Relaxed structures: Fm-3m Al(111) on P63/mmc Ta3AlC2(0001)

9 cells of Al(111) on 7 of Ta3AlC2(0001), with [01-1] along [5-4-10]; the film is strained by −3.4% and −3.4% in the plane and +2.7% along its normal. The learned potential PET-MAD placed the film on the substrate, for up to three pairs of terminations. DFT then relaxed up to 6 Å on each side of the interface, with the rest of the substrate held and the rest of the film rigid, and the same atoms of each slab alone.

The interface (Al68C28Ta42), relaxed in r2SCAN+rVV10:
138
Lattice="-1.5407 8.0054 0 -6.1626 -5.337 0 0 0 44.8" pbc="T T F"
Al -4.622 -2.675 6.891
Al -6.162 -0.006 6.891
Al -3.081 -0.006 6.891
Al -4.622 2.662 6.891
Al -1.54 2.662 6.891
Al -3.081 5.331 6.891
Al -1.54 7.999 6.891
Ta -6.166 -3.557 9.087
Ta -4.625 -0.888 9.087
Ta -1.544 -0.888 9.087
Ta -6.166 1.78 9.087
Ta -3.085 1.78 9.087
Ta -4.625 4.449 9.087
Ta -1.544 4.449 9.087
C -6.164 -1.779 10.331
C -3.083 -1.779 10.331
C -4.624 0.889 10.331
C -1.542 0.889 10.331
C -6.164 3.558 10.331
C -3.083 3.558 10.331
C -1.542 6.226 10.331
Ta -4.622 -2.668 11.642
Ta -6.163 0 11.642
Ta -3.081 0 11.642
Ta 0 0 11.642
Ta -4.622 2.669 11.642
Ta -1.541 2.668 11.642
Ta -3.081 5.337 11.642
C -6.163 -3.558 12.95
C -4.622 -0.889 12.95
C -1.541 -0.889 12.95
C -6.163 1.779 12.95
C -3.081 1.779 12.95
C -4.622 4.448 12.95
C -1.541 4.447 12.95
Ta -6.163 -1.779 14.217
Ta -3.081 -1.779 14.217
Ta -4.622 0.89 14.217
Ta -1.541 0.889 14.217
Ta -6.163 3.558 14.217
Ta -3.081 3.558 14.217
Ta -1.541 6.227 14.217
Al -4.622 -2.668 16.431
Al -6.163 0 16.431
Al -3.081 0 16.431
Al 0 0 16.431
Al -4.622 2.669 16.431
Al -1.541 2.668 16.431
Al -3.081 5.337 16.431
Ta -6.163 -1.779 18.644
Ta -3.081 -1.779 18.644
Ta -4.622 0.89 18.644
Ta -1.541 0.889 18.644
Ta -6.163 3.558 18.644
Ta -3.081 3.558 18.644
Ta -1.541 6.227 18.644
C -6.164 -3.558 19.908
C -4.625 -0.885 19.905
C -1.541 -0.892 19.905
C -6.162 1.779 19.909
C -3.078 1.78 19.905
C -4.621 4.449 19.908
C -1.541 4.448 19.91
Ta -4.623 -2.668 21.224
Ta -6.165 0.003 21.228
Ta -3.082 -0.001 21.203
Ta -0.003 -0.001 21.225
Ta -4.623 2.668 21.226
Ta -1.542 2.669 21.225
Ta -3.082 5.335 21.227
C -6.171 -1.763 22.537
C -3.09 -1.798 22.52
C -4.63 0.901 22.52
C -1.524 0.886 22.521
C -6.165 3.558 22.489
C -3.065 3.554 22.539
C -1.551 6.212 22.541
Ta -6.12 -3.54 23.776
Ta -1.587 -0.906 23.78
Ta -4.61 -0.848 23.774
Ta -3.049 1.739 23.776
Ta -6.196 1.81 23.779
Ta -4.632 4.393 23.776
Ta -1.542 4.446 23.843
Al -3.096 0.007 26.035
Al -5.25 -1.919 26.141
Al -5.595 0.701 26.146
Al -1.237 1.825 26.135
Al -3.692 2.823 26.142
Al -6.176 3.559 26.084
Al -3.995 5.494 26.141
Al -1.895 7.107 26.161
Al -1.551 4.456 26.571
Al -3.578 -1.451 28.496
Al -1.54 0.356 28.499
Al -4.132 1.22 28.505
Al -5.645 -3.211 28.582
Al -6.143 -0.55 28.639
Al -6.686 2.139 28.578
Al -2.078 2.978 28.63
Al -4.627 3.887 28.566
Al -2.576 5.696 28.627
Al -6.145 -4.642 30.926
Al -4.091 -2.863 30.926
Al -6.659 -1.974 30.926
Al -2.037 -1.084 30.926
Al -4.604 -0.195 30.926
Al -7.172 0.695 30.926
Al -2.55 1.584 30.926
Al -5.118 2.474 30.926
Al -3.064 4.253 30.926
Al -5.118 -1.677 33.285
Al -3.064 0.102 33.285
Al -5.632 0.991 33.285
Al -1.01 1.881 33.285
Al -3.577 2.77 33.285
Al -6.145 3.66 33.285
Al -1.523 4.549 33.285
Al -4.091 5.439 33.285
Al -2.037 7.218 33.285
Al -5.628 -3.16 35.646
Al -3.574 -1.381 35.646
Al -6.142 -0.491 35.646
Al -1.52 0.398 35.646
Al -4.087 1.288 35.646
Al -6.655 2.177 35.646
Al -2.033 3.067 35.646
Al -4.601 3.956 35.646
Al -2.547 5.735 35.646
Al -6.144 -4.647 38.019
Al -4.09 -2.868 38.019
Al -6.658 -1.979 38.019
Al -2.036 -1.089 38.019
Al -4.604 -0.2 38.019
Al -7.171 0.69 38.019
Al -2.549 1.579 38.019
Al -5.117 2.469 38.019
Al -3.063 4.248 38.019

The strained slab of Fm-3m Al(111) alone (Al54), relaxed in r2SCAN+rVV10:
54
Lattice="-1.5407 8.0054 0 -6.1626 -5.337 0 0 0 25.6" pbc="T T F"
Al -5.213 -1.841 6.819
Al -3.159 -0.062 6.819
Al -5.726 0.827 6.819
Al -1.104 1.717 6.819
Al -3.672 2.606 6.819
Al -6.24 3.496 6.819
Al -1.618 4.385 6.819
Al -4.186 5.275 6.819
Al -2.131 7.054 6.819
Al -5.702 -3.258 9.264
Al -3.648 -1.479 9.264
Al -6.216 -0.589 9.264
Al -1.594 0.3 9.264
Al -4.162 1.19 9.264
Al -6.73 2.079 9.264
Al -2.108 2.969 9.264
Al -4.675 3.858 9.264
Al -2.621 5.637 9.264
Al -6.193 -4.678 11.617
Al -4.139 -2.899 11.617
Al -6.707 -2.009 11.617
Al -2.085 -1.12 11.617
Al -4.653 -0.23 11.617
Al -7.22 0.659 11.617
Al -2.598 1.549 11.617
Al -5.166 2.438 11.617
Al -3.112 4.217 11.617
Al -5.166 -1.713 13.976
Al -3.112 0.066 13.976
Al -5.68 0.956 13.976
Al -1.058 1.845 13.976
Al -3.626 2.735 13.976
Al -6.193 3.624 13.976
Al -1.571 4.514 13.976
Al -4.139 5.403 13.976
Al -2.085 7.182 13.976
Al -5.676 -3.196 16.337
Al -3.622 -1.417 16.337
Al -6.19 -0.527 16.337
Al -1.568 0.362 16.337
Al -4.136 1.252 16.337
Al -6.703 2.141 16.337
Al -2.081 3.031 16.337
Al -4.649 3.92 16.337
Al -2.595 5.699 16.337
Al -6.192 -4.683 18.71
Al -4.138 -2.904 18.71
Al -6.706 -2.014 18.71
Al -2.084 -1.125 18.71
Al -4.652 -0.235 18.71
Al -7.219 0.654 18.71
Al -2.598 1.544 18.71
Al -5.165 2.433 18.71
Al -3.111 4.212 18.71
